Relaxed crystal structures

Al4SiC2 (P63/mmc), relaxed in r2SCAN:
{"group": "P6_3/mmc", "cell": {"a": 3.051, "c": 21.706}, "sites": [["Al", "4f", "1/3", "2/3", 0.0556], ["Al", "4f", "1/3", "2/3", 0.6513], ["Si", "2c", "1/3", "2/3", 0.25], ["C", "4e", 0, 0, 0.1041]]}

Al4SiC2 (R-3m), relaxed in r2SCAN:
{"group": "R-3m", "cell": {"a": 3.568, "c": 26.835}, "sites": [["Si", "3a", 0, 0, 0], ["Al", "6c", 0, 0, 0.2833], ["Al", "6c", 0, 0, 0.1332], ["C", "6c", 0, 0, 0.2113]]}

Al4SiC2 (P3), relaxed in r2SCAN:
{"group": "P3", "cell": {"a": 5.538, "c": 31.781}, "sites": [["Al", "3d", 0.6665, 0.0009, 0], ["C", "3d", 0.3328, -0.0004, 0.0117], ["Si", "3d", 0.3328, -0.0005, 0.0704], ["C", "3d", 0.6666, 0.0002, 0.0898], ["Al", "3d", 0.6666, 0.0001, 0.1511], ["C", "1a", 0, 0, 0.1827], ["C", "1b", "1/3", "2/3", 0.1827], ["C", "1c", "2/3", "1/3", 0.1827], ["Al", "3d", 0.3333, 0, 0.2141], ["C", "3d", 0.3334, 0, 0.2755], ["Si", "3d", 0.6667, 0, 0.2944], ["C", "3d", 0.6668, 0, 0.3541], ["Si", "3d", 0.3339, 0.0001, 0.3738], ["C", "3d", 0.3338, 0.0001, 0.4326], ["Al", "3d", 0.6675, -0.0002, 0.4445], ["Al", "1a", 0, 0, 0.5373], ["Al", "3d", 0.499, 0.0001, 0.5374], ["Al", "1b", "1/3", "2/3", 0.6118], ["Al", "3d", 0.8332, 0.6667, 0.6118], ["Al", "1c", "2/3", "1/3", 0.6856], ["Al", "3d", 0.1663, 0.3333, 0.6855], ["Al", "1a", 0, 0, 0.7599], ["Al", "3d", 0.4996, 0, 0.7599], ["Al", "1b", "1/3", "2/3", 0.8337], ["Al", "3d", 0.8332, 0.6665, 0.8336], ["Al", "1c", "2/3", "1/3", 0.9082], ["Al", "3d", 0.1652, 0.3332, 0.908]]}

Al4Si3C6 (P63mc), no spin, relaxed in r2SCAN:
{"group": "P6_3mc", "cell": {"a": 3.213, "c": 31.795}, "sites": [["Al", "2b", "2/3", "1/3", 0.998], ["C", "2b", "1/3", "2/3", 0.0091], ["Si", "2b", "1/3", "2/3", 0.0675], ["C", "2b", "2/3", "1/3", 0.0867], ["Al", "2b", "2/3", "1/3", 0.1479], ["C", "2a", 0, 0, 0.1794], ["Al", "2b", "1/3", "2/3", 0.2108], ["C", "2b", "1/3", "2/3", 0.2722], ["Si", "2b", "2/3", "1/3", 0.291], ["C", "2b", "2/3", "1/3", 0.3507], ["Si", "2b", "1/3", "2/3", 0.3702], ["C", "2b", "1/3", "2/3", 0.4286], ["Al", "2b", "2/3", "1/3", 0.4397]]}

Al4SiC2 (R-3m), relaxed in r2SCAN:
{"group": "R-3m", "cell": {"a": 3.089, "c": 67.23}, "sites": [["Si", "6c", 0, 0, 0.0177], ["C", "6c", 0, 0, 0.3601], ["Al", "6c", 0, 0, 0.3893], ["C", "6c", 0, 0, 0.2627], ["Al", "6c", 0, 0, 0.0864], ["Al", "6c", 0, 0, 0.453], ["Al", "6c", 0, 0, 0.1824]]}

Al4SiC2 (P3m1), relaxed in r2SCAN:
{"group": "P3m1", "cell": {"a": 3.076, "c": 126.126}, "sites": [["Al", "1a", 0, 0, 0], ["C", "1b", "1/3", "2/3", 0.0084], ["Al", "1c", "2/3", "1/3", 0.0163], ["C", "1c", "2/3", "1/3", 0.0317], ["Si", "1a", 0, 0, 0.0366], ["C", "1a", 0, 0, 0.0516], ["Si", "1b", "1/3", "2/3", 0.0566], ["C", "1b", "1/3", "2/3", 0.0715], ["Si", "1c", "2/3", "1/3", 0.0765], ["C", "1c", "2/3", "1/3", 0.0916], ["Si", "1b", "1/3", "2/3", 0.0965], ["C", "1b", "1/3", "2/3", 0.1115], ["Si", "1a", 0, 0, 0.1165], ["C", "1a", 0, 0, 0.1314], ["Si", "1c", "2/3", "1/3", 0.1364], ["C", "1c", "2/3", "1/3", 0.1514], ["Si", "1b", "1/3", "2/3", 0.1564], ["C", "1b", "1/3", "2/3", 0.1714], ["Si", "1c", "2/3", "1/3", 0.1764], ["C", "1c", "2/3", "1/3", 0.1913], ["Si", "1a", 0, 0, 0.1963], ["C", "1a", 0, 0, 0.2113], ["Si", "1b", "1/3", "2/3", 0.2162], ["C", "1b", "1/3", "2/3", 0.2312], ["Si", "1c", "2/3", "1/3", 0.2363], ["Al", "1c", "2/3", "1/3", 0.2562], ["C", "1a", 0, 0, 0.2643], ["Al", "1b", "1/3", "2/3", 0.2726], ["Al", "1b", "1/3", "2/3", 0.2934], ["C", "1c", "2/3", "1/3", 0.3016], ["Al", "1a", 0, 0, 0.3098], ["Al", "1a", 0, 0, 0.3306], ["C", "1b", "1/3", "2/3", 0.3388], ["Al", "1c", "2/3", "1/3", 0.347], ["Al", "1c", "2/3", "1/3", 0.3678], ["C", "1a", 0, 0, 0.376], ["Al", "1b", "1/3", "2/3", 0.3842], ["Al", "1b", "1/3", "2/3", 0.405], ["C", "1c", "2/3", "1/3", 0.4132], ["Al", "1a", 0, 0, 0.4214], ["Al", "1a", 0, 0, 0.4423], ["C", "1b", "1/3", "2/3", 0.4504], ["Al", "1c", "2/3", "1/3", 0.4586], ["Al", "1c", "2/3", "1/3", 0.4795], ["C", "1a", 0, 0, 0.4876], ["Al", "1b", "1/3", "2/3", 0.4958], ["Al", "1b", "1/3", "2/3", 0.5167], ["C", "1c", "2/3", "1/3", 0.5249], ["Al", "1a", 0, 0, 0.533], ["Al", "1a", 0, 0, 0.5539], ["C", "1b", "1/3", "2/3", 0.5621], ["Al", "1c", "2/3", "1/3", 0.5702], ["Al", "1c", "2/3", "1/3", 0.591], ["C", "1a", 0, 0, 0.5992], ["Al", "1b", "1/3", "2/3", 0.6074], ["Al", "1c", "2/3", "1/3", 0.6253], ["Al", "1a", 0, 0, 0.6422], ["Al", "1b", "1/3", "2/3", 0.6591], ["Al", "1c", "2/3", "1/3", 0.676], ["Al", "1a", 0, 0, 0.6931], ["Al", "1b", "1/3", "2/3", 0.7101], ["Al", "1c", "2/3", "1/3", 0.7272], ["Al", "1a", 0, 0, 0.7442], ["Al", "1b", "1/3", "2/3", 0.7612], ["Al", "1c", "2/3", "1/3", 0.7782], ["Al", "1a", 0, 0, 0.7952], ["Al", "1b", "1/3", "2/3", 0.8122], ["Al", "1c", "2/3", "1/3", 0.8293], ["Al", "1a", 0, 0, 0.8463], ["Al", "1b", "1/3", "2/3", 0.8633], ["Al", "1c", "2/3", "1/3", 0.8803], ["Al", "1a", 0, 0, 0.8973], ["Al", "1b", "1/3", "2/3", 0.9144], ["Al", "1c", "2/3", "1/3", 0.9315], ["Al", "1a", 0, 0, 0.9484], ["Al", "1b", "1/3", "2/3", 0.9653], ["Al", "1c", "2/3", "1/3", 0.9821]]}

Al4SiC2 (Pm), relaxed in r2SCAN:
{"group": "Pm", "cell": {"a": 5.422, "b": 3.076, "c": 55.502, "beta": 88.11}, "sites": [["Al", "1a", 0, 0, 0], ["Al", "1b", 0.4957, 0.5, 0.0016], ["C", "1a", 0.3279, 0, 0.0197], ["C", "1b", 0.8281, 0.5, 0.0196], ["Al", "1a", 0.6572, 0, 0.0377], ["Al", "1b", 0.1527, 0.5, 0.0376], ["C", "1a", 0.6419, 0, 0.0728], ["C", "1b", 0.1417, 0.5, 0.0728], ["Si", "1a", -0.0299, 0, 0.0838], ["Si", "1b", 0.4701, 0.5, 0.0838], ["C", "1a", -0.0427, 0, 0.1179], ["C", "1b", 0.4572, 0.5, 0.1179], ["Si", "1a", 0.2855, 0, 0.1291], ["Si", "1b", 0.7854, 0.5, 0.1291], ["C", "1a", 0.2729, 0, 0.1632], ["C", "1b", 0.7728, 0.5, 0.1632], ["Si", "1a", 0.601, 0, 0.1744], ["Si", "1b", 0.1011, 0.5, 0.1744], ["C", "1a", 0.5884, 0, 0.2085], ["C", "1b", 0.0884, 0.5, 0.2085], ["Si", "1a", -0.0834, 0, 0.2197], ["Si", "1b", 0.4166, 0.5, 0.2197], ["C", "1a", -0.0961, 0, 0.2537], ["C", "1b", 0.4039, 0.5, 0.2537], ["Si", "1a", 0.2321, 0, 0.2652], ["Si", "1b", 0.7321, 0.5, 0.2652], ["Al", "1a", 0.2127, 0, 0.3104], ["Al", "1b", 0.7127, 0.5, 0.3104], ["C", "1a", 0.54, 0, 0.3288], ["C", "1b", 0.04, 0.5, 0.3288], ["Al", "1a", -0.1326, 0, 0.3474], ["Al", "1b", 0.3673, 0.5, 0.3474], ["Al", "1a", -0.1582, 0, 0.3949], ["Al", "1b", 0.3417, 0.5, 0.3949], ["C", "1a", 0.169, 0, 0.4134], ["C", "1b", 0.6691, 0.5, 0.4134], ["Al", "1a", 0.4964, 0, 0.4319], ["Al", "1b", -0.0038, 0.5, 0.4319], ["Al", "1a", 0.4699, 0, 0.4793], ["Al", "1b", -0.0303, 0.5, 0.4793], ["C", "1a", -0.2029, 0, 0.498], ["C", "1b", 0.2971, 0.5, 0.4979], ["Al", "1a", 0.1246, 0, 0.5163], ["Al", "1b", 0.6242, 0.5, 0.5163], ["Al", "1a", 0.1035, 0, 0.5635], ["Al", "1b", 0.5975, 0.5, 0.5635], ["C", "1a", 0.4276, 0, 0.5824], ["C", "1b", -0.0719, 0.5, 0.5821], ["Al", "1a", -0.2401, 0, 0.5999], ["Al", "1b", 0.255, 0.5, 0.6015], ["Al", "1a", 0.0543, 0, 0.6422], ["Al", "1a", 0.5507, 0, 0.6437], ["Al", "1b", 0.2912, 0.5, 0.6783], ["Al", "1b", 0.7942, 0.5, 0.6777], ["Al", "1a", 0.0247, 0, 0.7132], ["Al", "1a", 0.5249, 0, 0.713], ["Al", "1b", 0.2634, 0.5, 0.7482], ["Al", "1b", 0.7627, 0.5, 0.7484], ["Al", "1a", 0.0013, 0, 0.7833], ["Al", "1a", 0.5009, 0, 0.7835], ["Al", "1b", 0.2366, 0.5, 0.8185], ["Al", "1b", 0.737, 0.5, 0.8183], ["Al", "1a", -0.0258, 0, 0.8536], ["Al", "1a", 0.475, 0, 0.8534], ["Al", "1b", 0.2137, 0.5, 0.8884], ["Al", "1b", 0.713, 0.5, 0.8887], ["Al", "1a", -0.0527, 0, 0.9233], ["Al", "1a", 0.4432, 0, 0.924], ["Al", "1b", 0.1834, 0.5, 0.9594], ["Al", "1b", 0.687, 0.5, 0.9575]]}

Al4SiC2 (P3), relaxed in r2SCAN:
{"group": "P3", "cell": {"a": 5.419, "c": 33.131}, "sites": [["Al", "3d", 0.6687, 0.0008, 0], ["C", "1a", 0, 0, 0.0324], ["C", "1b", "1/3", "2/3", 0.0302], ["C", "1c", "2/3", "1/3", 0.0321], ["Al", "3d", 0.3336, 0.0009, 0.0615], ["C", "3d", 0.3334, -0.0006, 0.1205], ["Si", "3d", 0.6668, 0.0001, 0.1387], ["C", "3d", 0.6669, 0.0002, 0.1959], ["Si", "1a", 0, 0, 0.2144], ["Si", "1b", "1/3", "2/3", 0.2144], ["Si", "1c", "2/3", "1/3", 0.2144], ["C", "1a", 0, 0, 0.2715], ["C", "1b", "1/3", "2/3", 0.2715], ["C", "1c", "2/3", "1/3", 0.2715], ["Si", "3d", 0.3334, 0, 0.2906], ["Al", "3d", 0.3334, 0, 0.3661], ["C", "3d", 0.6666, 0, 0.3971], ["Al", "1a", 0, 0, 0.4278], ["Al", "1b", "1/3", "2/3", 0.4279], ["Al", "1c", "2/3", "1/3", 0.4279], ["Al", "1a", 0, 0, 0.5068], ["Al", "1b", "1/3", "2/3", 0.507], ["Al", "1c", "2/3", "1/3", 0.507], ["C", "3d", 0.3322, 0.0002, 0.5386], ["Al", "3d", 0.6666, -0.0004, 0.5688], ["Al", "3d", 0.5538, -0.0006, 0.6457], ["Al", "1b", "1/3", "2/3", 0.7153], ["Al", "3d", 0.8273, 0.6698, 0.7155], ["Al", "1c", "2/3", "1/3", 0.7872], ["Al", "3d", 0.1653, 0.3326, 0.7877], ["Al", "1a", 0, 0, 0.8611], ["Al", "3d", 0.5047, -0.0024, 0.8591], ["Al", "3d", 0.7484, 0.668, 0.9307]]}

Al2C (R-3m), no spin, relaxed in r2SCAN:
{"group": "R-3m", "cell": {"a": 3.131, "c": 14.027}, "sites": [["C", "3a", 0, 0, 0], ["Al", "6c", 0, 0, 0.4063]]}

Al2SiC2 (P3m1), no spin, relaxed in r2SCAN:
{"group": "P3m1", "cell": {"a": 3.122, "c": 7.114}, "sites": [["C", "1a", 0, 0, 0], ["Al", "1b", "1/3", "2/3", 0.1397], ["C", "1b", "1/3", "2/3", 0.4145], ["Si", "1c", "2/3", "1/3", 0.5009], ["Al", "1c", "2/3", "1/3", 0.8535]]}

Al4SiC2 (Pm), relaxed in r2SCAN:
{"group": "Pm", "cell": {"a": 5.525, "b": 3.126, "c": 53.48, "beta": 87.79}, "sites": [["Al", "1a", 0, 0, -0.0007], ["Al", "1b", 0.4945, 0.5, 0.0006], ["C", "1a", 0.3254, 0, 0.0193], ["C", "1b", 0.8249, 0.5, 0.0194], ["Al", "1a", 0.6539, 0, 0.038], ["Al", "1b", 0.1496, 0.5, 0.0379], ["C", "1a", 0.6365, 0, 0.0745], ["C", "1b", 0.1364, 0.5, 0.0745], ["Si", "1a", 0.9644, 0, 0.0857], ["Si", "1b", 0.4645, 0.5, 0.0857], ["C", "1a", 0.9496, 0, 0.1211], ["C", "1b", 0.4495, 0.5, 0.1211], ["Si", "1a", 0.2774, 0, 0.1326], ["Si", "1b", 0.7774, 0.5, 0.1326], ["C", "1a", 0.2628, 0, 0.168], ["C", "1b", 0.7628, 0.5, 0.168], ["Si", "1a", 0.5906, 0, 0.1794], ["Si", "1b", 0.0906, 0.5, 0.1794], ["C", "1a", 0.5761, 0, 0.2148], ["C", "1b", 0.076, 0.5, 0.2148], ["Si", "1a", 0.9039, 0, 0.2263], ["Si", "1b", 0.4039, 0.5, 0.2263], ["C", "1a", 0.8893, 0, 0.2616], ["C", "1b", 0.3893, 0.5, 0.2616], ["Si", "1a", 0.217, 0, 0.2734], ["Si", "1b", 0.717, 0.5, 0.2734], ["Al", "1a", 0.1946, 0, 0.3201], ["Al", "1b", 0.6946, 0.5, 0.3201], ["C", "1a", 0.5216, 0, 0.3393], ["C", "1b", 0.0216, 0.5, 0.3393], ["Al", "1a", 0.8485, 0, 0.3581], ["Al", "1b", 0.3485, 0.5, 0.3581], ["C", "1a", 0.8338, 0, 0.3939], ["C", "1b", 0.3338, 0.5, 0.3939], ["Al", "1a", 0.5009, 0, 0.4009], ["Al", "1b", 0.001, 0.5, 0.4009], ["Al", "1a", 0.8178, 0, 0.4357], ["Al", "1b", 0.3177, 0.5, 0.4357], ["C", "1a", 0.485, 0, 0.4428], ["C", "1b", -0.0151, 0.5, 0.4427], ["Al", "1a", 0.4733, 0, 0.4786], ["Al", "1b", -0.0309, 0.5, 0.4785], ["C", "1a", 0.798, 0, 0.4973], ["C", "1b", 0.2975, 0.5, 0.4973], ["Al", "1a", 0.128, 0, 0.516], ["Al", "1b", 0.6227, 0.5, 0.5172], ["Al", "1a", 0.0046, 0, 0.5633], ["Al", "1a", 0.506, 0, 0.5602], ["Al", "1b", 0.2497, 0.5, 0.5968], ["Al", "1b", 0.7431, 0.5, 0.5975], ["Al", "1a", -0.0178, 0, 0.6329], ["Al", "1a", 0.4809, 0, 0.6334], ["Al", "1b", 0.2174, 0.5, 0.6692], ["Al", "1b", 0.7187, 0.5, 0.669], ["Al", "1a", 0.9563, 0, 0.7049], ["Al", "1a", 0.4567, 0, 0.7047], ["Al", "1b", 0.1954, 0.5, 0.7404], ["Al", "1b", 0.6951, 0.5, 0.7405], ["Al", "1a", 0.9339, 0, 0.7761], ["Al", "1a", 0.4336, 0, 0.7762], ["Al", "1b", 0.1724, 0.5, 0.8119], ["Al", "1b", 0.6727, 0.5, 0.8117], ["Al", "1a", 0.9103, 0, 0.8476], ["Al", "1a", 0.4116, 0, 0.8474], ["Al", "1b", 0.1482, 0.5, 0.8832], ["Al", "1b", 0.6468, 0.5, 0.8838], ["Al", "1a", 0.8858, 0, 0.9191], ["Al", "1a", 0.3792, 0, 0.9198], ["Al", "1b", 0.1231, 0.5, 0.9564], ["Al", "1b", 0.6246, 0.5, 0.9534]]}

Al4SiC2 (P21/c), relaxed in r2SCAN:
{"group": "P2_1/c", "cell": {"a": 44.294, "b": 3.079, "c": 5.414, "beta": 92.92}, "sites": [["Al", "4e", 0.0219, 0.2493, 0.3832], ["Al", "4e", 0.0658, 0.7468, 0.6492], ["Al", "4e", 0.1098, 0.2389, 0.9188], ["Al", "4e", 0.1541, 0.6907, 0.1788], ["Al", "4e", 0.2064, 0.4988, 0.8852], ["Al", "4e", 0.253, 0.5015, 0.2354], ["Al", "4e", 0.3119, 0.5004, 0.2563], ["Al", "4e", 0.358, 0, 0.4426], ["Si", "4e", 0.416, 0, 0.1326], ["Si", "4e", 0.4731, 0, 0.4897], ["C", "4e", 0.2301, 0.0029, 0.0589], ["C", "4e", 0.3355, 0.0002, 0.0999], ["C", "4e", 0.4022, 0, 0.459], ["C", "4e", 0.4591, 0, 0.1518]]}

Al4SiC2 (P21/m), no spin, relaxed in r2SCAN:
{"group": "P2_1/m", "cell": {"a": 44.335, "b": 3.08, "c": 5.421, "beta": 93.42}, "sites": [["Al", "2e", 0.0218, 0.25, 0.1338], ["Al", "2e", 0.0219, 0.25, 0.634], ["Al", "2e", 0.0655, 0.75, 0.4014], ["Al", "2e", 0.066, 0.75, 0.9022], ["Al", "2e", 0.1094, 0.25, 0.6713], ["Al", "2e", 0.1101, 0.25, 0.1762], ["Al", "2e", 0.1517, 0.75, 0.9362], ["Al", "2e", 0.1547, 0.75, 0.439], ["Al", "2e", 0.2057, 0.25, 0.6117], ["Al", "2e", 0.2075, 0.75, 0.1177], ["Al", "2e", 0.2531, 0.25, 0.9653], ["Al", "2e", 0.2531, 0.75, 0.4709], ["Al", "2e", 0.312, 0.25, -0.0072], ["Al", "2e", 0.312, 0.75, 0.4934], ["Al", "2e", 0.3581, 0.75, 0.1828], ["Al", "2e", 0.3581, 0.25, 0.6827], ["Si", "2e", 0.416, 0.75, 0.8768], ["Si", "2e", 0.416, 0.25, 0.3767], ["Si", "2e", 0.4731, 0.75, 0.2379], ["Si", "2e", 0.4731, 0.25, 0.7379], ["C", "2e", 0.2301, 0.75, 0.7901], ["C", "2e", 0.2304, 0.25, 0.2902], ["C", "2e", 0.3356, 0.75, 0.8384], ["C", "2e", 0.3355, 0.25, 0.3384], ["C", "2e", 0.4023, 0.75, 0.2021], ["C", "2e", 0.4023, 0.25, 0.7021], ["C", "2e", 0.4591, 0.75, 0.899], ["C", "2e", 0.4591, 0.25, 0.399]]}

Al2C (P63/mmc), no spin, relaxed in r2SCAN:
{"group": "P6_3/mmc", "cell": {"a": 3.122, "c": 9.329}, "sites": [["C", "2a", 0, 0, 0], ["Al", "4f", "1/3", "2/3", 0.1097]]}
